Relaxed structures from a DFT study of Ga on Hf's site near the interface of amorphous HfO2 on amorphous InGaZn4O7

They can include metastable forms and reference structures, such as a clean host or a free molecule. Learned potentials proposed many of the starting structures, and made any amorphous part.

A periodic cell (Ga12Hf39In11O157Zn44, charge +1), relaxed in r2SCAN:
263
Lattice="11 0 0 0 11 0 0 0 26.5684" pbc="T T T"
O 4.436 8.568 0.112
O 10.95 7.101 0.576
O 2.963 6.423 0.661
In 1.545 2.482 0.916
O 9.748 9.493 0.889
O 6.773 8.967 0.97
Zn 7.361 7.108 1.135
Zn 0.203 10.755 1.092
O 6.207 5.536 1.314
Zn 5.907 1.784 1.491
O 1.244 4.45 1.469
Zn 2.905 8.336 1.46
O 1.917 9.941 1.462
O 5.193 10.969 1.54
In 8.018 10.485 1.64
O 10.893 1.552 2.034
Zn 4.459 5.98 1.99
Zn 3.357 0.023 2.192
Zn 10.17 7.909 2.209
O 7.826 1.433 2.315
O 2.668 1.825 2.534
O 5.402 3.257 2.598
Zn 5.561 9.118 2.586
O 8.926 4.112 2.685
Zn 6.954 4.353 2.706
Ga 9.328 2.35 2.791
O 8.43 7.247 2.793
O 4.251 7.771 2.87
Zn 1.464 5.158 3.215
O 3.448 5.399 3.596
O 0.122 6.503 3.648
O 7.07 9.955 3.616
Zn 0.997 1.824 3.754
In 3.752 3.217 3.784
O 10.274 9.172 3.918
O 4.027 10.531 4.027
In 9.053 5.71 4.135
Zn 5.808 0.246 4.399
O 1.721 3.521 4.441
O 9.979 1.862 4.528
Zn 8.241 8.729 4.548
O 7.107 4.866 4.626
Ga 3.603 7.012 4.621
O 2.2 8.349 4.552
Ga 0.418 7.947 4.769
Zn 10.166 10.928 4.758
O 5.041 2.045 5.044
O 1.286 0.283 5.11
Ga 2.751 10.013 5.181
Zn 6.395 3.342 5.476
O 8.291 7.186 5.684
O 5.066 7.366 5.68
Zn 1.053 4.685 5.92
O 10.061 4.955 5.869
Zn 9.572 3.064 6.122
Zn 6.539 6.13 6.095
O 8.902 10.342 6.114
O 2.404 6.09 6.215
O 6.019 10.837 6.387
O 0.111 7.92 6.573
Ga 1.181 1.348 6.661
O 7.782 2.393 6.726
Zn 5.384 8.973 6.695
Zn 4.677 1.286 6.782
Ga 7.708 0.476 6.945
O 0.471 3.001 6.932
O 5.351 4.481 6.856
O 3.297 9.466 6.892
In 9.481 6.567 7.342
O 2.85 1.109 7.403
Zn 10.248 9.55 7.413
Zn 3.711 5.279 7.45
Zn 1.988 7.665 7.538
O 0.051 0.334 7.707
O 7.641 5.489 7.939
O 6.373 8.322 8.281
In 6.575 3.629 8.403
O 5.213 2.006 8.515
Ga 2.65 10.45 8.473
Zn 0.635 3.884 8.736
O 7.697 0.261 8.757
O 2.607 4.137 8.842
O 10.708 5.583 8.751
O 3.475 6.897 8.787
O 9.416 8.372 8.766
O 1.407 9.106 8.812
Zn 3.294 2.346 9.218
Zn 4.638 8.358 9.336
Ga 0.209 0.934 9.457
Zn 5.724 0.521 9.62
In 6.745 6.444 9.551
O 4.175 10.232 9.592
O 2.017 0.761 9.831
O 10.679 2.611 9.844
In 7.723 9.341 9.783
O 5.332 4.899 9.996
O 7.341 3.099 10.382
In 3.259 5.516 10.393
In 10.966 8.953 10.369
O 10.088 10.883 10.407
Zn 8.23 1.329 10.471
Ga 10.283 5.931 10.485
O 6.054 8.009 10.754
O 8.414 6.129 10.856
O 4.024 2.08 11.057
O 0.537 7.111 11.128
O 6.854 10.966 11.097
Zn 5.54 3.333 11.322
O 8.927 8.882 11.503
In 3.287 10.975 11.54
Zn 8.406 4.253 11.572
O 10.394 4.558 11.733
Zn 10.73 2.627 11.815
O 2.245 4.586 12.004
O 3.684 6.888 12.043
O 1.551 9.787 11.958
O 9.039 1.594 12.327
Zn 2.053 7.966 12.307
Zn 9.393 10.63 12.281
Zn 2.68 2.674 12.4
Ga 5.155 7.958 12.393
Zn 8.276 7.404 12.53
O 4.641 9.692 12.593
Zn 6.285 10.809 12.948
O 0.98 1.809 13.011
O 5.069 4.005 13.102
Zn 0.554 5.477 13.076
O 6.465 7.098 13.354
O 3.693 0.884 13.489
O 8.11 4.103 13.479
Zn 3.452 5.19 13.467
O 6.485 1.646 13.764
Zn 6.393 5.119 13.836
O 9.518 6.682 13.839
Zn 1.025 10.854 13.767
Ga 8.22 2.284 13.914
O 1.386 7.101 13.882
O 10.181 9.973 13.924
Zn 10.753 8.116 14.348
O 7.13 9.649 14.251
O 2.893 3.186 14.4
O 10.897 4.273 14.604
Hf 4.747 2.259 14.655
Zn 3.934 10.224 14.659
O 4.402 8.269 14.944
Hf 1.08 2.7 15.026
O 2.058 9.68 15.002
O 9.357 1.566 15.195
Hf 9.161 5.188 15.184
O 3.159 5.739 15.25
O 7.154 5.896 15.444
Hf 8.707 10.363 15.365
Hf 6.436 7.897 15.454
O 0.969 0.872 15.664
Hf 2.522 7.653 15.698
O 5.069 3.822 16.025
O 8.386 8.39 16.047
O 4.666 0.802 16.066
O 8.041 3.685 16.108
O 0.532 7.954 16.233
O 7.444 0.589 16.402
O 10.106 10.064 16.778
O 1.802 3.377 16.857
Hf 3.33 4.726 16.978
O 9.444 6.012 16.96
O 5.57 6.73 17.04
O 5.874 9.255 16.961
Hf 1.236 10.351 16.986
Hf 6.527 4.831 17.226
Hf 8.705 2.07 17.254
O 2.873 9.091 17.329
Hf 9.915 8.002 17.403
Hf 5.829 0.191 17.589
O 3.001 6.614 17.613
O 10.208 3.54 17.922
Hf 4.527 8.115 18.12
O 1.85 0.823 18.209
O 10.202 1.121 18.377
O 7.436 3.236 18.435
O 4.807 4.467 18.431
Hf 0.865 2.469 18.6
O 10.804 6.439 18.743
O 7.63 0.59 18.816
O 7.538 5.958 18.802
O 0.244 9.264 18.771
O 8.608 8.742 18.88
Hf 9.251 5.006 19.016
O 4.826 10.03 18.998
O 5.195 1.663 19.203
O 2.258 4.125 19.337
Hf 9.407 10.61 19.533
O 5.622 7.538 19.815
O 0.617 6.77 19.878
Hf 4.234 3.401 20.035
Hf 7.665 7.644 20.247
Hf 7.251 2.086 20.292
Ga 2.135 5.76 20.375
O 8.918 3.635 20.463
Hf 1.197 8.872 20.46
Hf 4.418 0.106 20.561
O 0.539 2.227 20.645
O 2.894 7.594 20.59
O 2.474 10.443 20.627
O 8.927 1.049 20.895
O 9.076 6.345 20.886
O 3.353 1.839 21.113
O 5.951 3.529 21.091
O 10.96 10.454 21.059
O 3.687 5.081 21.298
O 8.44 9.514 21.284
O 6.246 0.583 21.383
Hf 4.736 7.438 21.672
Hf 1.62 0.898 21.821
Hf 9.849 2.571 21.873
O 4.767 9.527 21.882
O 6.763 8.021 22.145
O 0.035 8.072 22.102
O 1.361 5.878 22.276
O 7.839 2.555 22.666
O 5.824 5.934 22.651
Hf 10.017 6.193 22.679
Hf 6.657 10.068 22.655
Hf 9.958 9.887 22.814
O 10.892 1.066 23.035
O 1.67 3.15 22.99
Hf 6.487 4.097 23.022
O 10.282 4.193 22.989
O 1.75 9.659 23.03
Hf 2.866 4.614 23.151
O 3.628 7.297 23.389
Hf 1.608 7.67 23.476
O 4.588 3.493 23.643
O 8.216 5.476 23.559
O 8.328 10.841 23.607
O 8.995 8.041 23.658
O 2.435 0.97 23.785
Hf 7.08 7.12 24.11
O 5.778 0.657 24.209
O 6.164 8.96 24.491
Hf 0.613 2.381 24.604
O 0.033 6.727 24.562
Hf 7.729 1.463 24.709
O 10.796 9.665 24.732
Zn 9.177 4.128 24.821
O 2.457 5.648 24.839
Hf 4.114 1.857 24.879
O 9.568 2.136 24.966
O 7.186 3.525 24.985
Hf 1.895 10.379 24.988
O 5.628 6.087 25.254
O 2.165 8.369 25.317
Hf 3.921 7.098 25.496
O 2.443 2.888 25.644
O 0.017 4.096 25.661
Hf 9.895 8.112 25.682
O 3.717 10.989 25.757
O 8.176 7.128 25.916
O 0.86 0.847 26.064
Hf 5.596 10.146 26.113
O 7.342 0.348 26.338
Zn 5.958 4.37 26.301
O 5.152 2.568 26.408
Hf 1.093 5.632 26.411

A periodic cell (Ga12Hf39In11O157Zn44, net moment 1 μB), relaxed in r2SCAN:
263
Lattice="11 0 0 0 11 0 0 0 26.5684" pbc="T T T"
O 4.372 8.666 0.222
O 10.95 7.116 0.568
O 2.953 6.53 0.679
In 1.401 2.531 0.879
O 6.782 8.974 0.896
O 9.711 9.491 0.85
Zn 7.336 7.114 1.141
Zn 0.172 10.762 1.064
O 6.165 5.559 1.305
Zn 5.908 1.799 1.435
O 1.333 4.504 1.506
Zn 2.84 8.376 1.542
O 5.145 10.996 1.507
O 1.838 9.962 1.608
In 7.995 10.508 1.595
O 10.838 1.56 2.031
Zn 4.421 6.024 1.979
Zn 3.317 0.078 2.183
Zn 10.18 7.931 2.196
O 7.792 1.437 2.327
O 2.607 1.872 2.483
Zn 5.533 9.146 2.489
O 5.398 3.257 2.564
O 8.903 4.128 2.672
Zn 6.925 4.381 2.693
Ga 9.288 2.361 2.793
O 8.433 7.261 2.781
O 4.258 7.798 2.909
Zn 1.484 5.191 3.255
O 3.468 5.418 3.621
O 7.051 9.951 3.567
Zn 0.984 1.847 3.732
In 3.74 3.217 3.735
O 0.119 6.521 3.655
O 10.265 9.184 3.904
O 4.007 10.591 4.014
In 9.053 5.72 4.127
Zn 5.809 0.241 4.378
O 9.968 1.884 4.521
O 1.727 3.53 4.455
Zn 8.221 8.72 4.489
O 7.102 4.893 4.613
Ga 3.628 7.039 4.632
O 2.2 8.362 4.565
Zn 10.163 10.945 4.736
Ga 0.413 7.97 4.768
O 5.047 2.065 5.016
O 1.278 0.302 5.096
Ga 2.751 10.037 5.165
Zn 6.387 3.366 5.46
O 8.295 7.207 5.672
O 5.062 7.378 5.736
Zn 1.06 4.699 5.928
O 10.062 4.973 5.867
Zn 9.577 3.079 6.114
Zn 6.552 6.152 6.103
O 8.902 10.377 6.098
O 2.4 6.112 6.23
O 6.029 10.847 6.372
Ga 1.195 1.364 6.646
O 0.108 7.946 6.572
O 7.787 2.424 6.717
Zn 4.694 1.308 6.754
O 5.377 4.506 6.849
Zn 5.385 8.989 6.753
Ga 7.708 0.504 6.937
O 0.47 3.009 6.925
O 3.31 9.495 6.876
In 9.485 6.59 7.34
O 2.87 1.135 7.386
Zn 3.744 5.318 7.426
Zn 10.227 9.576 7.389
Zn 2.013 7.692 7.529
O 0.082 0.335 7.697
O 7.646 5.543 7.965
O 6.378 8.351 8.348
In 6.609 3.666 8.398
O 5.262 2.028 8.475
Ga 2.684 10.468 8.46
O 7.728 0.283 8.746
Zn 0.653 3.896 8.72
O 10.698 5.578 8.749
O 2.625 4.149 8.806
O 3.512 6.925 8.788
O 9.426 8.394 8.757
O 1.452 9.117 8.808
Zn 3.335 2.368 9.187
Ga 0.246 0.936 9.444
Zn 4.666 8.362 9.45
Zn 5.753 0.571 9.633
In 6.769 6.468 9.62
O 4.215 10.254 9.579
O 2.052 0.782 9.816
O 10.705 2.614 9.826
In 7.736 9.358 9.805
O 5.36 4.903 9.978
In 10.985 8.949 10.333
Zn 8.294 1.369 10.427
O 7.412 3.143 10.383
In 3.285 5.518 10.353
O 10.115 10.88 10.38
Ga 10.304 5.931 10.491
O 8.451 6.132 10.899
O 6.079 8.012 10.86
O 4.116 2.071 10.989
O 0.585 7.112 11.073
O 6.92 10.998 11.086
Zn 5.609 3.34 11.297
O 8.958 8.864 11.51
In 3.336 10.979 11.51
Zn 8.43 4.287 11.666
Zn 10.814 2.652 11.785
O 10.442 4.572 11.754
O 1.59 9.794 11.91
O 2.325 4.54 11.972
O 3.732 6.908 12.003
Zn 2.084 7.966 12.241
Zn 9.427 10.633 12.245
O 9.121 1.617 12.285
Zn 2.812 2.658 12.422
Zn 8.296 7.407 12.599
Ga 5.181 7.954 12.576
O 4.7 9.735 12.589
Zn 6.38 10.767 12.93
O 1.061 1.858 12.99
O 5.18 3.966 13.081
Zn 0.593 5.454 13.101
Zn 3.617 5.211 13.305
O 3.726 0.97 13.41
O 6.521 6.998 13.431
O 8.191 4.114 13.585
Zn 1.069 10.872 13.71
O 6.588 1.594 13.762
O 1.42 7.088 13.812
Ga 8.305 2.284 13.855
O 9.562 6.702 13.92
O 10.222 9.999 13.877
Zn 6.459 5.036 14.043
O 7.193 9.592 14.243
Zn 10.818 8.154 14.301
O 3.001 3.207 14.53
Hf 4.852 2.215 14.638
Zn 4.03 10.236 14.633
O 10.951 4.288 14.656
O 4.517 8.236 14.765
O 2.156 9.678 14.878
Hf 1.156 2.702 15.009
O 3.342 5.765 15.059
O 9.326 1.553 15.198
Hf 8.735 10.369 15.349
Hf 9.307 5.285 15.377
O 1.018 0.865 15.597
O 7.3 5.914 15.614
Hf 2.608 7.616 15.572
Hf 6.466 7.847 15.556
O 5.259 3.811 15.911
O 4.745 0.709 15.992
O 8.434 8.4 16.111
O 0.633 7.963 16.151
O 8.226 3.798 16.275
O 7.51 0.492 16.52
O 10.231 10.055 16.632
Hf 3.424 4.654 16.733
O 1.805 3.381 16.85
Hf 1.334 10.283 16.868
O 5.861 9.147 17.009
O 5.518 6.625 17.078
Hf 8.686 2.08 17.236
O 9.836 6.063 17.181
O 2.973 9.019 17.166
Hf 6.591 4.774 17.377
O 2.949 6.499 17.398
Hf 10.023 8.094 17.365
Hf 5.817 0.069 17.644
O 1.887 0.727 18.12
O 10.204 3.516 18.115
Hf 4.374 7.952 18.216
O 10.094 1.032 18.327
O 7.16 2.861 18.313
O 4.7 4.325 18.36
Hf 0.866 2.337 18.557
O 0.384 9.222 18.615
O 7.713 5.776 18.79
O 7.453 0.278 18.995
O 8.795 8.645 18.952
O 4.747 9.911 18.993
O 5.034 1.527 19.209
Hf 9.568 5.087 19.243
O 2.118 3.765 19.413
O 0.542 6.596 19.613
Hf 9.336 10.609 19.577
O 5.72 7.43 19.784
Hf 4.077 3.273 19.995
O 3.088 7.744 20.134
Hf 7.111 1.974 20.273
Hf 7.669 7.671 20.303
Hf 1.158 8.546 20.281
O 8.556 3.587 20.392
Ga 1.567 5.265 20.468
Hf 4.29 10.996 20.544
O 0.482 1.94 20.564
O 2.362 10.255 20.553
O 8.878 1.06 20.887
O 10.788 4.536 20.938
O 9.011 6.402 20.95
O 10.85 10.224 21.021
O 3.213 1.681 21.131
O 5.791 3.418 21.084
O 3.412 5.095 21.105
O 8.27 9.485 21.324
O 6.104 0.513 21.444
Hf 4.63 7.446 21.515
Hf 9.868 2.675 21.648
Hf 1.498 0.632 21.761
O 4.674 9.455 21.902
O 10.954 7.94 22.119
O 6.645 7.888 22.184
O 1.37 5.887 22.427
Hf 10.159 5.863 22.53
O 5.415 5.765 22.612
O 7.812 2.511 22.697
Hf 6.538 10.018 22.706
Hf 9.832 9.823 22.812
Hf 6.521 4.056 22.934
O 10.793 1.102 22.976
O 1.688 9.726 23.016
O 1.814 3.491 23.094
Hf 3.312 5.018 23.142
O 10.271 3.888 23.328
O 8.124 5.479 23.323
O 3.469 7.262 23.262
Hf 1.441 7.7 23.552
O 8.242 10.84 23.593
O 2.261 1.144 23.731
O 4.612 3.473 23.655
O 8.784 8.221 23.804
Hf 7.055 7.069 24.125
O 5.71 0.578 24.248
Hf 0.515 2.446 24.514
O 5.944 8.846 24.528
O 10.899 6.657 24.556
Hf 7.718 1.476 24.667
O 10.798 9.552 24.679
Hf 4.017 1.916 24.881
O 2.476 5.75 24.9
Hf 1.811 10.461 24.939
O 7.193 3.597 24.983
Zn 9.13 4.049 25.036
O 9.519 2.035 25.15
O 5.509 6.095 25.227
O 2.165 8.47 25.307
Hf 3.895 7.265 25.511
O 3.622 0.025 25.701
O 2.375 2.882 25.656
Hf 9.8 8.075 25.679
O 10.982 4.051 25.846
O 8.144 6.943 25.916
O 0.778 0.849 26.04
Hf 5.536 10.208 26.073
O 7.261 0.394 26.343
Zn 5.901 4.407 26.27
O 5.12 2.599 26.37
Hf 1.1 5.641 26.428

A periodic cell (Ga12Hf39In11O157Zn44, charge -1), relaxed in r2SCAN:
263
Lattice="11 0 0 0 11 0 0 0 26.5684" pbc="T T T"
O 4.361 8.662 0.272
O 10.89 7.117 0.57
O 2.915 6.553 0.699
In 1.385 2.552 0.787
O 6.779 8.966 0.907
O 9.703 9.506 0.855
Zn 0.167 10.784 1.032
Zn 7.32 7.098 1.137
O 6.143 5.544 1.299
Zn 5.912 1.782 1.423
O 1.323 4.501 1.493
O 5.138 10.984 1.523
Zn 2.813 8.383 1.566
In 7.991 10.501 1.61
O 1.804 9.961 1.656
O 10.83 1.581 2.003
Zn 4.403 6.032 1.966
Zn 3.3 0.089 2.162
Zn 10.158 7.955 2.191
O 7.787 1.432 2.338
O 2.593 1.892 2.421
Zn 5.517 9.14 2.486
O 5.408 3.234 2.566
O 8.898 4.13 2.66
Zn 6.918 4.381 2.683
Ga 9.287 2.363 2.777
O 8.418 7.259 2.783
O 4.251 7.792 2.927
Zn 1.48 5.18 3.242
O 3.462 5.407 3.615
O 7.039 9.944 3.574
Zn 0.984 1.841 3.683
In 3.731 3.203 3.703
O 0.117 6.512 3.656
O 10.249 9.178 3.913
O 3.987 10.607 4.011
In 9.052 5.715 4.118
Zn 5.796 0.238 4.37
O 1.724 3.514 4.444
O 9.968 1.885 4.507
Zn 8.209 8.71 4.484
O 7.103 4.889 4.606
Ga 3.62 7.029 4.633
O 2.191 8.357 4.566
Zn 10.154 10.948 4.731
Ga 0.405 7.964 4.766
O 5.036 2.062 5.01
O 1.27 0.306 5.085
Ga 2.738 10.035 5.158
Zn 6.377 3.361 5.448
O 8.291 7.202 5.674
O 5.051 7.37 5.746
Zn 1.058 4.687 5.913
O 10.061 4.969 5.861
Zn 9.576 3.073 6.1
Zn 6.553 6.149 6.097
O 8.902 10.39 6.105
O 2.394 6.108 6.219
O 6.028 10.833 6.367
Ga 1.195 1.359 6.638
O 0.104 7.948 6.574
Zn 4.693 1.289 6.744
O 7.787 2.424 6.707
O 5.394 4.516 6.841
Zn 5.375 8.983 6.763
O 0.467 3.002 6.921
O 3.295 9.49 6.873
Ga 7.697 0.505 6.951
In 9.488 6.587 7.339
O 2.868 1.127 7.387
Zn 3.751 5.315 7.397
Zn 10.212 9.581 7.392
Zn 2.013 7.692 7.527
O 0.101 0.327 7.709
O 7.659 5.545 7.973
O 5.287 2.026 8.437
In 6.627 3.664 8.389
O 6.373 8.347 8.358
Ga 2.678 10.461 8.464
Zn 0.679 3.891 8.714
O 10.716 5.574 8.74
O 7.751 0.289 8.756
O 2.651 4.134 8.765
O 3.522 6.918 8.772
O 9.415 8.397 8.758
O 1.454 9.105 8.824
Zn 3.354 2.361 9.169
Ga 0.255 0.942 9.454
Zn 4.663 8.355 9.471
In 6.779 6.477 9.627
O 4.206 10.24 9.582
Zn 5.69 0.65 9.737
O 2.06 0.785 9.827
O 10.738 2.625 9.843
In 7.71 9.377 9.807
O 5.392 4.891 9.972
In 3.329 5.502 10.323
In 10.965 8.95 10.335
Zn 8.307 1.354 10.435
O 7.428 3.13 10.375
O 10.124 10.892 10.396
Ga 10.307 5.916 10.478
O 4.225 1.972 10.922
O 8.458 6.121 10.896
O 6.06 8.005 10.884
O 0.554 7.116 11.085
O 6.919 10.998 11.099
Zn 5.629 3.333 11.302
O 8.944 8.875 11.508
In 3.325 10.941 11.515
Zn 8.432 4.271 11.663
Zn 10.841 2.66 11.808
O 10.448 4.574 11.76
O 2.428 4.429 11.87
O 1.574 9.786 11.92
O 3.707 6.909 11.995
Zn 2.051 7.946 12.243
O 9.137 1.616 12.298
Zn 9.433 10.631 12.268
Zn 2.853 2.608 12.399
Zn 8.278 7.414 12.588
Ga 5.15 7.945 12.631
O 4.703 9.75 12.615
O 1.079 1.873 13.024
Zn 6.408 10.743 12.951
O 5.146 3.928 13.076
Zn 0.349 5.579 13.187
Zn 3.541 5.186 13.274
O 3.71 1.025 13.38
O 6.525 6.971 13.422
O 8.159 4.087 13.572
Zn 1.064 10.875 13.736
O 6.594 1.573 13.768
O 1.39 7.097 13.831
Ga 8.315 2.257 13.881
O 9.592 6.671 13.871
O 10.219 9.995 13.904
Zn 6.415 5.015 14.035
O 7.218 9.548 14.246
Zn 10.784 8.165 14.402
Hf 4.86 2.209 14.639
O 3.01 3.223 14.652
O 10.914 4.256 14.66
O 4.535 8.222 14.731
Zn 4.043 10.219 14.658
O 2.164 9.681 14.879
Hf 1.149 2.706 15.043
O 3.366 5.78 15.019
O 9.342 1.544 15.227
Hf 9.25 5.248 15.358
Hf 8.753 10.305 15.408
O 1.016 0.867 15.615
O 7.27 5.881 15.602
Hf 2.609 7.617 15.564
Hf 6.507 7.832 15.566
O 5.285 3.8 15.903
O 4.744 0.678 15.97
O 8.472 8.331 16.119
O 0.651 7.948 16.195
O 8.201 3.761 16.27
O 7.5 0.479 16.495
Hf 3.431 4.636 16.679
O 10.242 10.007 16.678
O 1.775 3.424 16.911
Hf 1.338 10.297 16.904
O 5.864 9.129 16.992
O 9.816 6.001 17.091
O 5.512 6.609 17.082
O 2.983 9.015 17.162
Hf 8.675 2.062 17.259
Hf 6.59 4.765 17.39
O 2.944 6.485 17.356
Hf 10.116 8.002 17.522
Hf 5.822 0.045 17.635
O 1.907 0.763 18.123
O 10.179 3.523 18.157
Hf 4.355 7.915 18.218
O 10.117 1.041 18.324
O 7.149 2.881 18.328
O 4.672 4.303 18.348
Hf 0.858 2.356 18.575
O 0.412 9.361 18.647
O 7.732 5.818 18.747
O 7.483 0.319 18.944
O 8.693 8.724 18.91
O 4.765 9.871 18.982
O 5.043 1.49 19.196
Hf 9.614 5.199 19.19
O 10.897 6.938 19.27
O 2.134 3.663 19.573
Hf 9.363 10.595 19.552
O 5.683 7.389 19.796
Hf 4.127 3.232 19.998
O 3.022 7.687 20.117
Hf 7.119 1.951 20.257
Hf 7.639 7.693 20.289
Hf 1.09 8.476 20.266
O 8.509 3.591 20.448
O 2.336 10.207 20.539
Hf 4.268 10.94 20.533
O 0.468 1.965 20.597
O 8.874 1.035 20.882
O 10.764 4.593 20.921
O 8.889 6.374 21.005
O 10.838 10.214 21.022
O 3.23 1.621 21.129
O 5.818 3.367 21.107
Ga 1.616 4.47 21.201
O 3.526 4.973 21.269
O 8.258 9.477 21.323
O 6.098 0.469 21.424
Hf 4.583 7.39 21.522
Hf 9.809 2.669 21.645
Hf 1.497 0.595 21.748
O 4.635 9.415 21.894
O 10.874 7.955 22.122
O 6.605 7.903 22.183
O 1.337 6.019 22.343
Hf 10.108 5.917 22.535
O 7.853 2.449 22.743
O 5.523 5.767 22.673
Hf 6.506 10.009 22.716
Hf 9.812 9.794 22.798
O 1.91 3.557 22.907
Hf 6.597 4.017 22.932
O 10.825 1.107 22.974
O 1.646 9.688 23.003
O 10.291 3.9 23.295
Hf 3.425 4.937 23.298
O 3.493 7.231 23.296
O 8.154 5.44 23.404
Hf 1.436 7.681 23.534
O 8.223 10.793 23.615
O 2.292 1.071 23.72
O 4.743 3.428 23.704
O 8.75 8.173 23.783
Hf 6.988 7.023 24.091
O 5.713 0.519 24.248
Hf 0.62 2.528 24.373
O 10.879 6.668 24.562
O 5.868 8.781 24.564
Hf 7.787 1.452 24.694
O 10.756 9.56 24.691
Hf 4.04 1.845 24.845
O 2.444 5.77 24.919
Hf 1.78 10.457 24.925
O 7.225 3.557 25.016
Zn 9.168 4.028 25.02
O 9.583 2.027 25.112
O 5.423 6.027 25.23
O 2.154 8.468 25.303
O 2.418 2.917 25.548
Hf 3.882 7.296 25.518
Hf 9.749 8.067 25.659
O 3.614 10.992 25.717
O 0.034 4.043 25.816
O 8.084 6.949 25.905
O 0.821 0.876 26.038
Hf 5.531 10.186 26.087
Zn 5.888 4.359 26.261
O 7.258 0.382 26.36
O 5.1 2.548 26.369
Hf 1.077 5.672 26.436
